Cs2SnBrCl3I2 (Amm2)

Cs2SnBrCl3I2 was modelled from Cs2SnBr4I2 (Immm; itself a constructed crystal) by replacing 75% of the Br by Cl in an ordered pattern, then rearranging the Br and I atoms into a pattern of space group Amm2.

Structure relaxed by HSE06 in the program VASP. Also run on that structure: G0W0@HSE06 (VASP).

Computing times, on virtual CPUs of a shared AMD EPYC server
Method | k-points | One run
HSE06 (VASP) | 2×2×2 | 7.4 min on 16 CPUs
r2SCAN (VASP) | 3×3×2 | 4.1 min on 6 CPUs
PBE0-1/3 (VASP) | 2×2×1 | 5.4 min on 4 CPUs
G0W0@HSE06 (VASP) | 1×1×1 | 24 min on 8 CPUs
evGW0@r2SCAN (VASP) | 2×2×1 | 28 min on 16 CPUs
One run is the wall time to compute the 18-atom cell from scratch, at fixed geometry with those k-points, plus any analysis of its bands, orbitals and charges, which differs between methods. Semilocal runs correct the energies, forces and stresses of HSE06 (VASP) for a coarse k-mesh, and a single run's time leaves them out.

The G0W0@HSE06 gap is rough, as its basis and k-mesh aren't fully converged. Spin-orbit coupling is left out of the properties listed below, though the crystal holds I. The formation energy's elemental references include the Br2 molecule and the I2 molecule. The HSE06 k-mesh is coarse, which can put its gap about 0.05 eV off.

data_Cs2SnBrCl3I2
_symmetry_space_group_name_H-M 'Amm2'
_symmetry_Int_Tables_number 38
_cell_length_a 11.256
_cell_length_b 11.304
_cell_length_c 11.315
_cell_angle_alpha 90
_cell_angle_beta 90
_cell_angle_gamma 90
loop_
_atom_site_label
_atom_site_fract_x
_atom_site_fract_y
_atom_site_fract_z
I1 0 0 0.7399
I2 0.5 0 0.2525
Cl1 0.5 0 0.7831
Cl2 0 0 0.2735
Cl3 0.5 0.2814 0.4994
Cl4 0 0.2176 0.4884
Sn1 0 0 0.489
Sn2 0.5 0 0.0003
Br1 0.2328 0 0.4914
I3 0.2481 0 0.0011
Cs1 0.25 0.2508 0.2503

Property | HSE06 | G0W0@HSE06
Band gap (eV) | 2.19 | 3.48
Formation energy (eV/atom) | −1.395 | n/a
Volume per atom (Å³) | 39.99 | n/a

In HSE06 the gap is direct in this ordered cell; the valence edge is mainly I p; the conduction edge is mainly Sn s, Cl p and I p. The self-consistent evGW0@r2SCAN in the program VASP gives a band gap of 3.73 eV. PBEsol in the program VASP disagrees on the band gap, giving 0.84 eV. Local-orbital LDA in the program SIESTA disagrees on the band gap, giving 1.01 eV.

At 0 K, the machine-learned potential PET-OMat-S finds a vibration that is very soft or unstable. In HSE06 another ordering, of space group Fmm2, lies 3 meV/atom lower.